Relaxed structures: amorphous Hf58Zr23La19 oxide

A learned potential made each cell by melting and quenching, and DFT then relaxed it at 0 K.

A cell of the glass, with its volume free (Hf20La6O65Zr8), relaxed in r2SCAN+rVV10:
99
Lattice="10.9691 0 0 0 10.9691 0 0 0 10.9691" pbc="T T T"
O 3.161 10.006 0.063
La 0.655 10.415 0.25
Hf 2.653 2.993 0.305
O 10.642 5.64 0.475
O 6.328 6.149 0.474
O 5.602 10.909 0.594
Hf 8.766 2.555 0.68
Zr 8.32 5.848 0.955
O 2.048 1.214 1.122
O 3.807 6.826 1.115
O 4.382 2.285 1.169
La 7.856 9.863 1.292
O 8.938 7.728 1.418
O 0.963 8.286 1.356
Hf 3.791 0.268 1.535
O 1.905 3.81 1.943
O 7.198 2.786 2.038
O 9.265 4.223 2.041
O 6.059 8.563 2.159
O 10.367 10.136 2.175
Hf 0.304 4.814 2.264
Hf 5.465 6.433 2.429
Hf 2.547 7.716 2.382
O 9.316 1.504 2.552
O 4.959 4.587 2.613
Hf 10.373 8.164 2.771
Hf 5.394 2.679 2.938
O 7.392 5.831 2.927
O 3.193 9.667 2.942
O 1.195 6.354 3.119
O 5.014 0.517 3.17
Hf 8.628 3.105 3.713
O 4.148 7.388 3.796
Hf 5.277 9.428 3.771
O 8.846 9.426 3.844
Hf 10.137 0.165 3.941
O 10.845 3.833 3.977
O 9.644 6.752 4.127
O 1.151 0.504 4.202
O 0.933 8.571 4.174
O 4.047 2.997 4.517
O 6.75 2.7 4.614
La 1.764 2.832 4.786
O 6.6 7.868 4.798
Hf 7.812 6.15 4.923
Zr 2.179 9.828 5.016
O 6.577 10.44 4.962
O 9.395 1.742 5.113
O 8.606 4.307 5.492
O 4.183 9.633 5.535
O 5.947 5.315 5.57
La 0.438 6.511 5.698
Zr 8.09 9.325 5.829
O 10.101 10.097 5.844
Hf 5.322 3.431 6.025
O 2.034 4.917 6.001
La 4.761 7.112 6.327
O 2.263 8.07 6.483
O 8.389 7.239 6.619
O 4.313 1.418 6.651
O 1.568 10.738 6.726
Hf 5.553 10.775 6.74
Zr 8.553 2.546 6.805
O 7.573 0.401 6.946
O 6.277 8.905 7.271
O 1.547 2.578 7.391
O 6.747 2.974 7.478
O 4.203 3.984 7.594
Zr 10.757 10.273 7.766
Hf 2.788 0.989 7.932
Zr 2.307 4.605 7.982
O 8.881 9.352 7.981
O 9.644 1.088 8.08
O 0.514 5.947 8.086
O 9.756 3.671 8.161
O 3.69 10.085 8.179
O 3.211 6.367 8.463
Hf 7.586 7.689 8.531
Zr 2.499 8.323 8.467
O 6.05 6.405 8.624
O 5.861 0.41 8.772
Hf 0.087 2.318 9.001
O 0.699 8.891 8.981
Hf 7.937 10.961 9.041
O 1.032 0.54 9.059
Hf 10.224 5.287 9.51
O 3.425 1.829 9.613
La 5.63 2.766 9.583
O 1.244 3.898 9.732
O 8.839 6.688 9.705
O 4.197 8.111 9.709
O 6.984 9.19 9.908
Zr 4.948 9.939 9.968
Hf 4.696 6.249 10.172
O 7.651 1.634 10.263
O 3.953 4.396 10.37
O 9.325 10.491 10.456
O 8.499 4.253 10.553
O 10.582 2.166 10.912

A cell of the glass, with its volume free (Hf20La6O65Zr8), relaxed in r2SCAN+rVV10:
99
Lattice="10.8735 0 0 0 10.8735 0 0 0 10.8735" pbc="T T T"
Hf 1.388 8.926 0.015
Zr 9.884 0.259 0.188
O 7.546 2.399 0.192
Hf 10.005 6.008 0.227
O 6.391 9.501 0.474
O 3.094 10.046 0.561
Zr 4.65 8.676 0.898
O 0.465 7.373 1.001
O 2.63 1.898 1.147
O 2.886 7.435 1.234
O 8.273 0.12 1.334
O 10.411 2.021 1.284
Hf 4.312 3.202 1.253
Hf 6.9 5.851 1.264
O 0.455 10.239 1.305
O 2.595 4.739 1.479
O 8.677 6.957 1.539
O 5.641 1.466 1.662
Hf 1.091 3.214 1.658
O 5.683 4.446 2.003
O 8.331 4.518 1.95
O 0.09 5.038 1.972
O 5.78 7.278 2.065
La 8.224 2.247 2.46
La 7.465 8.959 2.63
Hf 1.683 6.534 2.659
O 5.093 9.701 2.847
La 1.42 0.104 3.25
Hf 9.393 5.557 3.313
O 1.112 2.633 3.465
Zr 5.274 0.763 3.551
O 4.19 2.748 3.601
O 1.739 8.459 3.672
O 7.331 0.344 3.837
O 7.835 6.497 4.043
O 0.062 6.599 4.025
O 2.941 5.872 4.112
O 3.467 0.249 4.261
O 10.236 0.822 4.31
La 5.369 5.048 4.305
O 6.953 3.394 4.525
O 9.652 4.106 4.734
O 9.342 8.943 4.756
La 4.058 8.717 5.041
O 6.617 8.681 5.002
Hf 0.143 2.561 5.328
Hf 0.394 8.175 5.282
Hf 8.624 10.829 5.262
Hf 3.446 2.183 5.483
O 1.674 1.184 5.673
O 5.309 1.215 5.673
O 1.831 3.685 5.685
Hf 7.948 7.569 5.843
O 8.8 1.888 5.993
Zr 8.056 3.878 6.045
O 4.498 6.574 6.091
O 1.495 9.591 6.111
Hf 2.772 5.396 6.166
O 4.26 3.884 6.324
O 7.288 5.701 6.414
O 1.525 6.954 6.475
O 9.971 7.713 6.95
O 7.462 10.723 6.924
O 4.644 9.473 7.034
O 0.085 2.038 7.336
O 9.96 10.416 7.318
Zr 1.091 0.182 7.385
Hf 5.472 0.284 7.491
O 0.135 4.78 7.526
O 3.732 1.588 7.738
O 7.441 8.06 7.794
Zr 8.737 1.235 8.027
O 8.671 3.372 7.995
Hf 0.492 6.578 8.231
La 5.593 6.677 8.229
O 3.087 5.331 8.298
O 5.931 4.208 8.37
Hf 4.076 3.506 8.611
Hf 9.087 8.912 8.579
O 6.812 1.627 8.73
Zr 0.173 3.418 9.005
O 1.834 10.61 9.192
O 9.722 7.074 9.406
O 1.852 7.593 9.401
O 10.1 1.572 9.543
O 2.07 2.712 9.488
O 4.932 10.752 9.54
Zr 7.511 3.733 9.605
O 8.247 10.554 9.576
O 10.523 9.441 9.926
O 0.914 5.296 10.025
Hf 3.184 0.854 10.155
O 9.535 4.217 10.239
O 7.176 5.678 10.227
O 4.54 7.314 10.211
O 4.734 2.242 10.312
O 4.248 4.552 10.47
Hf 2.889 6.013 10.505
Hf 6.544 0.607 10.664

A cell of the glass, with its volume free (Hf20La8O68Zr8), relaxed in r2SCAN+rVV10:
104
Lattice="11.2414 0 0 0 11.2414 0 0 0 11.2414" pbc="T T T"
Zr 6.441 0.45 0.322
O 2.495 1.701 0.287
O 11.137 0.322 0.353
O 8.44 1.2 0.354
Hf 0.353 5.098 0.362
Hf 3.31 11.004 0.429
O 7.256 9.799 0.626
Hf 9.448 10.592 0.676
O 10.973 3.12 0.779
O 3.153 8.849 0.763
O 2.252 4.555 0.897
O 6.304 5.992 1.089
O 10.337 8.831 1.093
Zr 5.898 3.985 1.184
Zr 8.437 6.023 1.222
O 8.064 3.953 1.373
O 6.253 1.964 1.623
O 4.95 10.846 1.552
Hf 0.877 1.569 1.66
O 10.458 5.964 1.894
La 5.594 8.231 1.997
O 2.035 11.092 2.038
La 1.117 8.813 2.336
O 4.482 3.769 2.486
O 8.061 7.48 2.523
O 9.018 10.806 2.677
Hf 2.624 4.594 2.864
O 2.197 2.554 3.003
La 8.516 2.082 3.142
O 1.71 6.65 3.123
O 10.932 1.665 3.293
La 4.382 1.353 3.372
Hf 8.701 9.088 3.63
O 6.68 9.323 3.722
O 4.31 8.123 3.836
O 9.602 4.398 3.903
O 10.519 8.192 3.904
Zr 10.896 6.049 4.003
O 0.955 4.434 4.057
O 3.827 5.617 4.103
O 6.486 1.367 4.335
O 6.774 4.873 4.277
O 1.759 9.069 4.596
O 4.309 10.686 4.724
Hf 0.904 2.505 4.786
Hf 2.773 7.242 4.937
O 2.373 1.202 5.301
Hf 5.452 9.138 5.26
Hf 8.443 4.748 5.427
Hf 5.211 5.144 5.443
O 8.387 2.67 5.475
O 4.596 3.113 5.567
O 9.447 6.451 5.599
O 8.673 9.592 5.614
O 0.935 6.698 5.753
Hf 2.567 10.455 5.833
Hf 6.459 2.211 6.106
O 5.854 7.122 6.105
O 10.987 1.731 6.184
O 1.787 3.528 6.397
La 10.768 8.542 6.436
O 3.672 8.678 6.47
O 3.564 6.034 6.563
O 6.636 4.227 6.887
O 6 10.219 6.935
Zr 3.232 2.302 7.126
O 1.072 10.102 7.11
O 7.663 1.14 7.3
Hf 9.476 2.102 7.29
O 9.465 4.197 7.268
O 3.514 0.233 7.371
Hf 8.042 10.373 7.404
La 1.434 5.377 7.707
O 9.827 11.136 7.734
Hf 4.68 7.262 7.842
O 5.292 2.041 7.923
O 7.988 8.424 8.16
O 3.62 4.021 8.472
La 8.519 5.854 8.558
O 10.566 7.063 8.561
Zr 4.87 10.838 8.67
O 5.89 5.937 8.776
O 2.156 1.979 8.87
Hf 5.678 3.901 8.863
O 2.947 7.018 8.906
La 0.544 0.218 8.98
O 10.087 2.207 9.238
O 5.225 8.754 9.273
O 6.922 10.811 9.402
O 7.482 3.659 9.783
O 1.15 4.446 9.836
O 0.664 9.241 9.807
O 3.023 10.26 9.763
Zr 7.25 8.842 9.964
O 9.27 9.692 10.097
Hf 2.369 8.333 10.223
Hf 2.752 3.316 10.277
O 4.803 0.709 10.43
Hf 10.442 8.018 10.375
O 4.799 3.68 10.741
O 9.721 5.094 10.686
O 8.387 7.251 10.73
Zr 9.194 3.002 10.809
O 0.93 7.078 11.147

A cell of the glass, with its volume free (Hf20La6O65Zr8), relaxed in r2SCAN+rVV10:
99
Lattice="11.0035 0 0 0 11.0035 0 0 0 11.0035" pbc="T T T"
O 2.465 5.91 0.174
O 10.728 1.766 0.421
Hf 9.388 8.954 0.491
O 7.414 8.272 0.592
Hf 6.417 10.078 0.603
Hf 4.351 5.367 0.661
Hf 8.71 1.45 0.755
O 4.415 10.755 0.768
Zr 4.857 1.962 0.858
La 1.328 3.714 0.915
Hf 9.501 5.769 0.965
O 0.487 8.462 1.21
O 6.659 1.029 1.256
O 5.692 3.747 1.496
O 7.697 5.509 1.753
O 9.504 10.681 1.798
O 5.021 6.921 1.897
O 8.468 2.891 2.057
O 9.295 7.594 2.114
O 1.305 10.965 2.052
O 0.083 5.494 2.221
O 3.57 1.771 2.396
O 3.334 4.806 2.437
Hf 7.053 7.357 2.401
O 6.267 9.428 2.565
La 3.401 10.249 2.77
Hf 0.525 7.417 2.86
Zr 7.076 3.916 3.062
O 2.496 7.592 3.404
Zr 10.73 10.78 3.381
O 1.261 3.5 3.591
Hf 4.103 6.305 3.664
Hf 3.239 3.213 3.769
O 6.235 5.914 3.892
O 5.556 3.177 4.214
O 7.636 7.993 4.239
O 0.313 8.942 4.258
Hf 6.961 10.208 4.343
O 10.236 6.602 4.379
O 7.486 1.127 4.526
O 10.644 1.414 4.47
O 8.922 3.856 4.529
O 9.049 10.033 4.452
O 4.95 10.735 4.487
Zr 10.887 4.613 4.602
O 3.764 4.809 4.977
O 4.54 7.588 5.21
Hf 9.514 8.243 5.278
Hf 8.891 2.011 5.49
O 3.262 2.103 5.459
O 1.314 5.849 5.576
O 2.328 10.51 5.618
Hf 6.471 7.045 5.715
La 2.322 8.15 5.989
O 6.748 9.267 6.113
Hf 4.138 0.352 6.192
Zr 5.009 3.581 6.187
O 0.117 3.622 6.449
O 6.207 5.149 6.481
O 8.457 6.913 6.5
La 1.035 1.331 6.629
O 9.768 0.616 6.755
O 5.579 1.655 6.795
O 10.316 8.729 7.166
O 8.151 2.784 7.251
O 3.327 3.999 7.382
Hf 1.601 5.101 7.4
O 4.465 9.955 7.659
O 6.018 7.316 7.754
O 2.378 6.886 7.914
O 3.058 1.053 8.013
O 7.49 0.04 8.15
Hf 6.422 9.245 8.126
O 10.946 5.854 8.349
Hf 9.302 6.993 8.345
Zr 9.531 10.424 8.374
Hf 6.828 1.905 8.487
O 5.508 3.586 8.513
Zr 6.308 5.469 8.587
O 8.284 8.682 8.837
O 0.057 0.835 8.91
La 10.008 3.408 8.888
Hf 3.389 2.807 9.041
O 1.493 3.569 9.045
O 8.244 5.394 8.981
Hf 3.845 10.724 9.566
O 5.132 1.418 9.779
O 5.503 9.513 9.904
O 8.15 2.304 9.994
La 1.354 7.505 10.036
O 10.638 9.636 10.021
O 2.28 9.66 10.061
O 5.359 6.053 10.157
O 2.566 1.288 10.516
O 9.824 7.126 10.488
O 8.223 10.601 10.715
Zr 0.888 0.197 10.803
O 3.715 3.529 10.913
O 10.392 4.401 10.91

A cell of the glass, with its volume free (Hf20La6O65Zr8), relaxed in r2SCAN+rVV10:
99
Lattice="10.9237 0 0 0 10.9237 0 0 0 10.9237" pbc="T T T"
O 0.065 8.372 0.028
Hf 3.827 9.247 0.189
O 2.363 10.743 0.158
O 8.064 8.997 0.33
Hf 10.239 3.815 0.354
O 0.372 5.553 0.536
Hf 0.404 10.292 0.487
O 9.208 1.961 0.636
O 3.112 4.238 0.596
Hf 2.514 2.031 0.958
O 2.963 7.24 0.954
Hf 7.264 2.369 1.107
O 8.242 4.318 1.086
La 4.879 5.865 1.051
O 9.793 10.676 1.654
O 6.86 0.451 1.847
O 1.024 0.929 1.939
O 4.371 9.383 2.029
O 5.899 3.579 2.186
Hf 8.309 9.507 2.231
O 3.899 1.174 2.341
O 10.691 3.505 2.332
La 1.403 5.134 2.64
Zr 9.986 1.535 2.702
O 9.42 8.036 2.817
O 2.403 2.916 2.949
O 6.487 6.208 2.948
O 8.205 2.609 3.113
Zr 7.889 4.693 3.11
Hf 5.355 10.677 3.079
O 3.771 5.19 3.157
O 6.656 9.061 3.401
Zr 4.412 3.096 3.476
Hf 2.186 0.814 3.727
O 9.079 0.225 4.032
O 9.339 5.617 4.134
O 1.297 7.221 4.141
O 1.108 10.056 4.103
O 5.445 1.497 4.354
O 3.668 10.406 4.377
O 0.316 1.615 4.472
Hf 6.102 7.416 4.451
Hf 10.247 7.433 4.514
O 4.096 7.66 4.459
O 7.199 4.309 5.076
Zr 3.463 5.729 5.103
Hf 2.453 8.803 5.181
La 7.618 1.768 5.361
O 4.361 3.861 5.353
O 1.683 4.64 5.415
O 2.736 1.627 5.514
O 9.516 8.984 5.53
Hf 10.571 10.72 5.592
O 6.328 10.359 5.705
O 7.587 7.392 5.754
Hf 4.519 0.423 6.147
Hf 0.953 2.806 6.099
O 5.216 6.08 6.14
O 9.948 3.503 6.205
Hf 8.752 5.134 6.311
O 10.452 6.338 6.272
O 0.961 9.385 6.503
O 2.542 6.958 6.575
O 8.827 0.223 6.739
Hf 7.793 9.288 6.688
O 3.631 9.49 6.715
O 5.839 1.917 7.012
Hf 5.63 4.147 7
O 0.388 1.1 7.106
Zr 1.095 5.799 7.367
O 7.569 3.815 7.52
O 1.345 3.777 7.908
O 3.835 0.734 8.002
O 6.208 8.905 7.964
O 8.623 6.095 8.143
La 4.48 7.418 8.143
O 4.261 3.429 8.295
La 1.912 10.474 8.321
O 8.618 9.034 8.598
O 5.802 5.427 8.701
La 9.343 1.498 8.753
O 0.18 6.793 8.868
Hf 5.301 1.575 9.111
O 2.621 5.759 9.125
O 7.181 0.579 9.228
Hf 7.602 4.818 9.436
Hf 2.706 3.752 9.488
O 9.398 3.768 9.478
O 2.647 8.507 9.505
O 10.835 0.05 9.706
Zr 9.31 7.522 9.671
Zr 6.752 9.559 9.804
O 6.53 3.006 10.246
O 3.718 2.076 10.325
O 5.038 10.647 10.25
O 5.317 8.007 10.44
Zr 1.541 6.98 10.47
O 1.063 2.812 10.609
O 7.963 6.425 10.57

A cell of the glass, with its volume free (Hf20La6O65Zr8), relaxed in r2SCAN+rVV10:
99
Lattice="11.0409 0 0 0 11.0409 0 0 0 11.0409" pbc="T T T"
O 7.644 3.806 0.067
O 7.308 10.838 0.128
Zr 9.438 8.288 0.238
Hf 9.778 4.115 0.38
O 5.302 7.123 0.437
O 4.654 9.676 0.352
Hf 7.173 1.845 0.483
O 9.436 1.936 0.802
Hf 7.196 5.926 0.787
O 5.299 2.053 0.934
O 7.515 8.024 0.861
O 0.315 4.9 1.347
Hf 3.801 8.082 1.375
O 10.971 7.731 1.519
O 2.108 9.293 1.489
La 3.939 3.763 1.839
O 0.357 0.413 1.854
O 2.585 1.941 1.99
O 8.591 4.884 2.077
La 4.422 0.237 2.198
O 2.888 6.476 2.325
O 7.563 1.55 2.429
O 9.377 9.782 2.371
O 6.021 5.475 2.485
Hf 0.892 6.241 2.587
Hf 0.343 9.44 2.618
Hf 9.45 0.837 2.678
O 4.847 8.274 3.068
Hf 1.429 1.392 3.499
O 10.576 2.335 3.532
O 4.968 2.23 3.817
O 8.72 7.069 3.791
O 6.042 10.819 3.789
Hf 7.752 5.24 3.892
Hf 4.599 6.382 3.884
La 7.465 9.049 3.905
O 3.561 4.729 4.036
O 0.732 7.998 4.007
O 2.936 0.173 4.158
O 0.192 10.787 4.211
O 0.314 5.303 4.265
Hf 6.843 1.574 4.399
O 8.602 0.402 4.547
O 8.06 3.265 4.507
O 1.982 2.566 4.979
O 6.19 5.965 5.033
Hf 10.107 3.577 5.117
Hf 3.844 1.67 5.441
O 9.088 5.273 5.43
Hf 10.218 6.984 5.351
O 9.451 8.974 5.635
O 3.874 7.083 5.665
La 2.279 8.891 5.926
Zr 10.17 11.031 6.02
La 2.307 4.919 6.05
O 5.986 1.519 6.222
O 6.698 8.316 6.267
O 10.087 1.998 6.468
O 0.943 7.054 6.524
O 0.032 4.291 6.739
O 3.845 0.115 6.817
O 3.707 3.097 6.827
O 0.932 10.691 6.87
Hf 5.628 6.646 6.958
O 9.411 7.047 7.278
Hf 8.259 8.625 7.388
O 8.811 10.57 7.505
O 7.037 5.427 7.558
O 4.126 5.551 7.951
Zr 5.704 1.135 8.188
Zr 2.459 0.161 8.297
Zr 10.994 2.925 8.286
O 1.728 2.022 8.399
O 1.696 4.516 8.542
O 2.425 9.127 8.483
La 11.005 6.118 8.636
O 5.565 3.178 8.683
Hf 3.41 3.344 8.814
O 5.531 7.738 8.82
O 6.413 10.375 8.788
Hf 7.298 4.099 8.99
O 10.247 1.149 9.135
O 3.984 1.296 9.214
O 9.474 4.12 9.181
O 7.508 1.764 9.329
O 8.291 8.781 9.487
Zr 8.619 10.992 9.5
Hf 4.379 6.21 9.837
O 11.008 8.042 9.834
O 6.324 5.484 10.069
Zr 1.627 8.942 10.316
O 1.77 10.98 10.283
Hf 6.246 9.004 10.359
O 0.352 3.061 10.528
O 3.755 4.427 10.558
O 2.841 7.349 10.628
O 10.111 10.264 10.838
Zr 0.243 1.119 10.933
O 9.15 6.171 10.909
